Relaxed surfaces of AgCuZnSnTe4 (I-4)

Miller indices refer to the conventional cell with roughly a = 6.3 Å, c = 12.5 Å. A slab's termination, or an adsorbate's site, needn't be the most stable one. Unless it was free, the lattice is the bulk crystal's, which may come from another functional.

A (112) slab with CO added as an adsorbate (2 Ag, 1 C, 2 Cu, 1 O, 2 Sn, 8 Te and 2 Zn atoms), relaxed in RPBE with the first 8 atoms held:
18
Lattice="7.8254 0 0 0 9.0436 0 0 0 19.1531" pbc="T T F"
Te 7.753 0.055 5.942
Te 0.097 4.474 6.094
Te 3.833 6.646 6.065
Te 3.895 2.399 6.304
Ag 2.6 0 7.013
Zn 6.512 2.261 7.013
Cu 2.6 4.522 7.013
Sn 6.512 6.783 7.013
Te 2.583 4.54 9.692
Te 6.568 2.091 9.783
Te 2.83 0.099 9.884
Te 6.595 6.935 9.934
Zn 1.429 6.901 10.051
Ag 5.324 4.491 10.212
Cu 5.313 0.057 10.883
Sn 1.291 2.312 11.171
C 5.302 9.028 12.734
O 5.265 9.003 13.884

A (112) slab with CO added as an adsorbate (2 Ag, 1 C, 2 Cu, 1 O, 2 Sn, 8 Te and 2 Zn atoms), relaxed in RPBE with the first 8 atoms held:
18
Lattice="7.8254 0 0 0 9.0436 0 0 0 19.1531" pbc="T T F"
Te 7.753 0.055 5.942
Te 0.097 4.474 6.094
Te 3.833 6.646 6.065
Te 3.895 2.399 6.304
Ag 2.6 0 7.013
Zn 6.512 2.261 7.013
Cu 2.6 4.522 7.013
Sn 6.512 6.783 7.013
Te 2.632 4.518 9.695
Te 6.546 2.263 9.788
Te 2.766 0.064 9.908
Te 6.566 6.865 9.933
Zn 1.4 6.849 10.042
Cu 5.333 0.057 10.133
Ag 5.211 4.483 10.902
Sn 1.282 2.315 11.176
C 5.047 4.366 13.046
O 4.756 3.971 14.082

A (112) slab (2 Ag, 2 Cu, 2 Sn, 8 Te and 2 Zn atoms), relaxed in RPBE with the first 8 atoms held:
16
Lattice="7.8254 0 0 0 9.0436 0 0 0 19.1531" pbc="T T F"
Te 7.753 0.055 5.942
Te 0.097 4.474 6.094
Te 3.833 6.646 6.065
Te 3.895 2.399 6.304
Ag 2.6 0 7.013
Zn 6.512 2.261 7.013
Cu 2.6 4.522 7.013
Sn 6.512 6.783 7.013
Te 2.548 4.524 9.702
Te 6.614 2.172 9.799
Te 2.75 0.091 9.921
Te 6.581 6.911 9.961
Zn 1.412 6.877 10.086
Cu 5.282 0.053 10.186
Ag 5.251 4.497 10.25
Sn 1.3 2.325 11.274

A (102) slab (5 Ag, 5 Cu, 5 Sn, 20 Te and 5 Zn atoms), relaxed in r2SCAN+rVV10 with the first 8 atoms held:
40
Lattice="6.2075 0 0 0 17.5735 0 0 0 23.4076" pbc="T T F"
Te 4.803 4.368 11.593
Te 4.636 8.954 11.606
Te 4.508 13.127 11.622
Ag 3.104 2.209 11.659
Sn 3.104 6.602 11.659
Cu 3.104 10.995 11.659
Zn 3.104 15.389 11.659
Te 4.676 17.533 11.814
Te 4.545 13.495 6.77
Te 4.866 4.352 7.033
Te 4.691 0.032 7.249
Te 5.006 8.915 7.196
Zn 3.605 2.354 7.912
Ag 3.697 6.629 7.87
Cu 3.511 15.474 7.882
Sn 3.75 11.211 8.01
Ag 5.867 13.118 9.18
Cu 6.008 4.426 9.299
Te 1.481 2.424 9.448
Te 1.442 6.45 9.399
Sn 0.087 0 9.505
Zn 0.077 8.686 9.512
Te 1.601 15.215 9.457
Te 1.519 11.023 9.629
Te 1.616 10.83 13.748
Te 1.299 2.153 13.791
Zn 0.079 4.588 13.797
Sn 0.101 13.175 13.812
Te 1.517 15.589 13.802
Cu 6.051 -0.001 13.992
Te 1.547 6.748 13.963
Ag 5.796 8.847 14.15
Sn 3.657 2.222 15.174
Cu 3.585 6.684 15.436
Ag 3.63 15.274 15.448
Zn 3.613 10.774 15.462
Te 4.799 4.586 16.005
Te 4.818 0.02 16.243
Te 4.884 12.982 16.167
Te 4.544 8.691 16.552

A (121) slab (4 Ag, 4 Cu, 4 Sn, 16 Te and 4 Zn atoms), relaxed in r2SCAN+rVV10 with the first 12 atoms held:
32
Lattice="7.6118 0 0 -0.0184 11.6192 0 0 0 25.0346" pbc="T T F"
Cu 2.531 6.637 10.587
Te 0.123 5.823 10.821
Zn 1.256 10.786 11.264
Te 6.325 10.107 11.669
Ag 0 3.316 11.941
Te 5.067 2.392 12.416
Sn 6.337 7.466 12.619
Te 3.69 6.562 12.86
Cu 5.062 11.615 13.296
Te 2.654 10.802 13.531
Zn 3.806 4.145 13.974
Te 1.263 3.467 14.378
Te 6.161 8.107 7.267
Te 4.924 0.918 7.837
Sn 0.517 10.022 7.849
Cu 7.271 0.748 8.488
Te 3.621 5.087 8.816
Zn 5.916 6.266 9.018
Ag 5.151 10.03 9.098
Te 2.503 9.067 9.684
Sn 3.918 2.504 9.869
Te 1.234 1.597 10.205
Ag 2.592 8.299 14.717
Te 7.541 7.347 15.15
Sn 1.404 0.8 15.333
Cu 7.047 4.831 15.418
Te 6.322 0.09 15.573
Zn 5.878 9.195 16.004
Te 4.803 4.363 16.363
Ag 4.426 1.752 16.774
Te 3.644 8.885 17.234
Te 2.7 11.506 17.736

A (323) slab (7 Ag, 7 Cu, 7 Sn, 28 Te and 7 Zn atoms), relaxed in r2SCAN+rVV10 with the first 20 atoms held:
56
Lattice="11.6192 0 0 -4.9986 12.9708 0 0 0 25.2356" pbc="T T F"
Zn 0.823 7.755 10.778
Te 0.059 5.228 11.128
Ag -3.328 9.137 11.175
Te 7.303 6.582 11.406
Sn 4.139 10.518 11.573
Te 3.329 7.833 11.676
Cu -0.012 11.9 11.97
Te -0.753 9.46 12.081
Zn 0.835 0.311 12.368
Te 6.692 10.755 12.718
Ag 8.303 1.693 12.765
Te 2.316 12.109 12.996
Sn 4.151 3.074 13.163
Te 3.341 0.389 13.266
Cu 0 4.456 13.56
Te -0.741 2.016 13.671
Zn 7.468 5.838 13.958
Te 6.704 3.311 14.308
Ag 3.316 7.22 14.355
Te 2.328 4.665 14.586
Te 8.32 6.102 7.399
Te 5.614 6.973 7.783
Sn -2.413 12.747 7.878
Cu -1.723 7.915 8.015
Te 0.751 7.937 8.177
Zn 6.1 9.43 8.392
Te -3.047 10.004 8.522
Ag 1.425 10.476 8.643
Te 4.159 11.139 8.807
Cu 9.977 0.469 9.349
Te 0.014 12.64 9.492
Te 0.758 0.905 9.805
Zn 5.854 2.057 9.836
Te 8.41 2.315 9.993
Sn 9.097 5.083 9.959
Ag 1.715 3.375 10.095
Cu 5.049 6.553 10.243
Te 4.3 4.029 10.478
Te -1.613 6.028 14.789
Sn -0.785 8.781 14.803
Cu 6.68 9.953 15.186
Te 5.906 7.451 15.323
Zn 2.448 11.349 15.578
Te 1.702 8.812 15.989
Ag -1.725 12.813 16.013
Sn 10.684 0.968 16.275
Te -2.638 10.197 16.261
Te 4.953 11.284 16.543
Cu 6.51 2.459 16.749
Zn 2.791 3.25 16.715
Ag 9.179 4.628 16.899
Te 0.885 12.948 16.907
Sn 6.691 5.777 17.543
Te 1.485 1.261 17.645
Te 8.805 2.219 17.928
Te 4.815 3.798 18.21

A (114) slab (5 Ag, 5 Cu, 5 Sn, 20 Te and 5 Zn atoms), relaxed in r2SCAN+rVV10 with the first 16 atoms held:
40
Lattice="8.7788 0 0 4.3894 10.7583 0 0 0 26.0564" pbc="T T F"
Cu 4.389 0.013 11.117
Ag 8.779 0.013 11.117
Te 8.869 8.22 11.108
Te 4.299 8.027 11.245
Te 6.466 0.943 12.275
Te 2.313 0.796 12.379
Sn 2.195 3.601 12.386
Zn 6.584 3.601 12.386
Te 4.479 4.638 13.645
Cu 4.389 7.19 13.654
Ag 8.779 7.19 13.654
Te 8.689 4.445 13.782
Te 6.466 8.12 14.812
Zn 2.195 0.02 14.923
Sn 6.584 0.02 14.923
Te 11.092 7.973 14.916
Sn 10.938 10.608 6.766
Te 11.205 7.829 7.233
Te 6.394 7.964 7.224
Zn 6.515 10.392 8.028
Te 8.733 0.937 8.471
Te 4.406 0.683 8.626
Ag 4.295 3.304 9.11
Cu 8.819 3.307 9.175
Zn 10.978 7.367 9.726
Te 6.664 4.372 9.839
Te 2.063 4.626 9.771
Sn 6.582 7.185 9.838
Te 8.865 1.186 16.12
Te 4.302 1.072 16.194
Cu 8.81 3.805 16.243
Ag 4.345 3.953 16.301
Zn 10.974 7.031 17.467
Sn 6.594 7.097 17.465
Te 6.727 4.357 17.57
Te 2.035 4.455 17.607
Cu 8.793 10.008 17.756
Ag 4.354 10.038 17.904
Te 8.852 7.922 18.929
Te 4.331 7.686 19.018

A (233) slab (7 Ag, 7 Cu, 7 Sn, 28 Te and 7 Zn atoms), relaxed in r2SCAN+rVV10 with the first 21 atoms held:
56
Lattice="11.6192 0 0 4.9986 12.9708 0 0 0 25.45" pbc="T T F"
Sn 2.493 0.535 10.697
Te 4.15 9.719 10.821
Cu 14.96 12.124 11.095
Te 11.483 8.17 11.357
Zn 10.808 10.743 11.492
Te 7.577 6.772 11.822
Ag 6.657 9.361 11.89
Te 3.405 5.339 11.97
Sn 14.125 7.979 12.287
Te 10.783 4.192 12.411
Cu 9.973 6.598 12.685
Te 6.496 2.643 12.947
Zn 5.822 5.216 13.082
Te 2.591 1.245 13.412
Ag 1.67 3.834 13.48
Te 15.037 12.783 13.56
Sn 9.138 2.452 13.877
Te 10.795 11.636 14.001
Cu 4.987 1.071 14.275
Te 6.508 10.087 14.537
Zn 5.834 12.66 14.672
Te 13.6 8.806 7.013
Te 9.202 7.378 7.453
Te 4.993 6.032 8.044
Sn 11.646 10.549 7.974
Cu 9.289 9.602 8.452
Te 8.46 3.309 8.74
Te 12.578 4.784 8.662
Ag 11.758 7.439 8.663
Zn 3.812 8.227 8.704
Te 4.098 2.201 9.188
Sn 7.576 5.893 9.154
Cu 3.358 4.618 9.5
Te 11.522 0.629 9.66
Zn 10.88 3.241 9.879
Te 12.552 12.191 10.17
Ag 6.631 1.887 10.252
Te 8.408 10.843 10.417
Te 14.136 8.786 15.002
Te 9.988 7.243 15.196
Ag 13.259 11.522 15.242
Cu 4.957 8.31 15.272
Sn 9.196 9.962 15.489
Te 5.695 5.972 15.604
Zn 12.522 6.838 15.625
Ag 8.256 5.35 16.128
Te 13.183 4.442 16.217
Te 4.859 1.892 16.718
Te 9.225 2.891 16.684
Cu 11.749 2.468 16.8
Zn 7.278 1.176 17.115
Te 0.617 0.088 17.239
Ag 8.258 12.778 17.513
Sn 4.154 4.548 17.593
Te 12.626 11.732 17.927
Te 9.981 10.773 18.132

A (111) slab (5 Ag, 5 Cu, 5 Sn, 20 Te and 5 Zn atoms), relaxed in r2SCAN+rVV10 with the first 16 atoms held:
40
Lattice="8.7788 0 0 -4.3894 13.1894 0 0 0 24.2913" pbc="T T F"
Ag 0 11.729 10.304
Cu 4.389 11.729 10.304
Te -2.313 13.156 10.713
Te 2.313 13.096 10.882
Zn -2.195 8.066 11.339
Sn 2.195 8.066 11.339
Te 4.479 9.64 11.769
Te -0.09 9.561 11.992
Ag 0 4.404 12.374
Cu 4.389 4.404 12.374
Te 6.466 5.831 12.782
Te 2.313 5.771 12.952
Sn 2.195 0.741 13.409
Zn 6.584 0.741 13.409
Te 4.479 2.315 13.839
Te -0.09 2.236 14.062
Sn -2.312 9.629 6.864
Te -0.114 11.366 7.548
Te 4.29 11.315 7.79
Zn 2.04 10.037 7.951
Te 2.046 7.453 8.584
Sn 6.519 1.877 8.78
Te -2.131 7.479 8.787
Cu -0.054 6.105 8.877
Ag 4.366 6.06 8.864
Te -0.103 3.729 9.641
Zn 2.094 2.444 9.905
Te 4.399 3.587 9.91
Cu 0.054 10.401 14.416
Ag 4.346 10.412 14.432
Te 2.068 11.833 14.912
Te -2.058 11.71 15.026
Sn -2.203 6.823 15.423
Zn 2.191 6.779 15.466
Cu 0.068 3.769 16.029
Te 0.068 8.354 15.977
Ag 4.309 3.767 16.115
Te 4.314 8.248 16.163
Te 6.721 4.599 17.07
Te 2.043 4.786 17.125

A (113) slab (7 Ag, 7 Cu, 7 Sn, 28 Te and 7 Zn atoms), relaxed in r2SCAN+rVV10 with the first 21 atoms held:
56
Lattice="8.7788 0 0 4.3894 18.1134 0 0 0 24.7062" pbc="T T F"
Te 6.466 16.006 10.476
Te 11.092 15.875 10.6
Ag 4.389 4.27 10.967
Cu 8.779 4.27 10.967
Te 8.869 1.743 11.316
Te 4.299 1.571 11.478
Zn 2.195 8.001 11.721
Sn 6.584 8.001 11.721
Te 2.076 5.353 11.983
Te 6.702 5.223 12.107
Ag 4.389 11.731 12.474
Cu 8.779 11.731 12.474
Te 8.869 9.204 12.823
Te 4.299 9.032 12.985
Sn 6.584 15.462 13.228
Zn 10.973 15.462 13.228
Te 10.855 12.815 13.49
Te 6.702 12.684 13.614
Cu 4.389 1.079 13.981
Ag 8.779 1.079 13.981
Te 8.869 16.665 14.33
Sn 2.134 3.408 6.687
Te 6.422 0.859 7.482
Te 2.372 0.734 7.556
Zn 6.503 3.379 7.925
Sn 10.895 11.128 8.079
Te 4.33 4.72 8.194
Te 8.776 4.51 8.393
Cu 4.348 7.158 8.584
Ag 8.806 7.171 8.56
Te 6.458 8.466 8.907
Te 2.302 8.457 9.135
Zn 6.495 11.035 9.35
Te 4.282 12.248 9.708
Te 8.793 12.031 9.893
Ag 8.751 14.698 10.036
Zn 2.202 0.633 10.096
Cu 4.423 14.683 10.072
Sn 6.582 0.547 10.19
Te 4.295 16.487 14.5
Sn 2.193 4.7 14.721
Zn 6.573 4.657 14.727
Te 6.461 2.075 15.036
Te 2.322 1.967 15.16
Ag 8.744 8.208 15.397
Cu 4.446 8.272 15.418
Te 4.461 5.767 15.95
Te 8.699 5.544 16.084
Zn 6.604 11.847 16.179
Sn 10.978 11.882 16.166
Cu 4.451 14.749 16.168
Ag 8.732 14.888 16.264
Te 2.318 9.143 16.489
Te 6.483 9.283 16.497
Te 4.461 12.807 17.574
Te 8.732 12.675 17.654

A (215) slab (6 Ag, 6 Cu, 6 Sn, 24 Te and 6 Zn atoms), relaxed in r2SCAN+rVV10 with the first 18 atoms held:
48
Lattice="11.6192 0 0 -3.3284 11.1323 0 0 0 25.4319" pbc="T T F"
Te 0.821 7.236 10.821
Sn 5.822 2.587 10.905
Te 3.18 3.514 11.115
Cu 4.987 10.132 11.368
Te 2.591 10.991 11.56
Zn 7.48 6.544 11.831
Te 5.063 7.654 11.977
Ag 9.973 2.957 12.295
Te 7.466 4.018 12.674
Sn -2.481 10.501 12.758
Te 9.825 0.296 12.967
Cu 0.012 6.914 13.221
Te 9.235 7.773 13.413
Zn 2.505 3.326 13.684
Te 0.089 4.436 13.83
Ag 1.67 10.871 14.147
Te 2.492 0.8 14.527
Sn 4.164 7.283 14.61
Te 1.425 9.688 7.415
Te 4.238 5.975 7.514
Te 6.455 2.641 8.178
Sn 3.718 8.541 8.2
Cu 6.428 5.152 8.313
Sn -0.567 5.963 8.58
Zn 8.801 1.836 8.838
Te 5.772 10.328 8.88
Ag 8.155 9.114 9.242
Te 8.285 6.464 9.328
Te -0.768 3.168 9.62
Zn 0.864 9.732 9.974
Cu 1.421 2.112 10.081
Te -1.56 10.796 10.107
Ag 3.361 6.264 10.175
Te 1.499 8.218 14.846
Cu 6.776 3.421 15.061
Te 4.36 4.505 15.183
Zn 9.008 0.03 15.515
Te 6.658 1.083 15.891
Ag 8.34 7.737 16.064
Cu 1.071 0.059 16.449
Sn -1.005 3.907 16.385
Te 5.705 8.638 16.426
Te 8.088 4.987 16.541
Ag 2.544 4.845 17.038
Zn 0.059 7.637 16.981
Te 10.647 1.253 17.243
Te -1.751 9.175 17.824
Te 0.347 5.412 18.333

A (125) slab (6 Ag, 6 Cu, 6 Sn, 24 Te and 6 Zn atoms), relaxed in r2SCAN+rVV10 with the first 18 atoms held:
48
Lattice="11.6192 0 0 3.3284 11.1323 0 0 0 25.282" pbc="T T F"
Sn 9.15 8.545 10.672
Te 10.643 2.022 10.905
Cu 8.315 1.001 11.135
Te 1.695 5.484 11.502
Zn 10.808 4.588 11.598
Te 4.257 9.075 11.72
Ag 13.302 8.176 12.061
Te 3.399 1.771 12.265
Sn 0.847 0.631 12.524
Te 5.669 5.24 12.758
Cu 3.34 4.219 12.987
Te 8.34 8.702 13.355
Zn 5.834 7.806 13.45
Te 7.574 1.161 13.572
Ag 4.999 0.261 13.914
Te 10.044 4.989 14.117
Sn 7.492 3.849 14.377
Te 12.313 8.458 14.61
Te 12.748 6.589 7.074
Te 3.596 10.068 7.566
Te 2.852 2.561 7.927
Cu 10.824 6.107 8.428
Zn 13.174 8.826 8.37
Te 5.179 6.392 8.686
Ag 0.649 1.296 8.851
Sn 2.724 5.152 8.891
Te 7.425 9.837 8.952
Te 6.788 2.003 9.345
Cu 5.047 8.882 9.279
Zn 4.324 1.273 9.749
Te 9.052 5.798 10.025
Ag 6.441 4.489 10.231
Te 11.718 9.688 10.379
Cu 9.96 7.487 14.961
Te 11.62 0.746 15.215
Ag 11.862 3.401 15.26
Zn 12.443 10.974 15.306
Te 2.625 4.598 15.476
Te 4.949 8.057 15.914
Cu 5.252 10.499 15.988
Zn 4.52 3.193 16.442
Te 3.967 0.601 16.624
Sn 2.274 7.26 16.743
Ag 6.904 6.525 16.907
Te 6.907 3.815 17.101
Sn 9.495 10.141 17.18
Te 9.359 7.481 17.484
Te 8.493 0.126 17.848
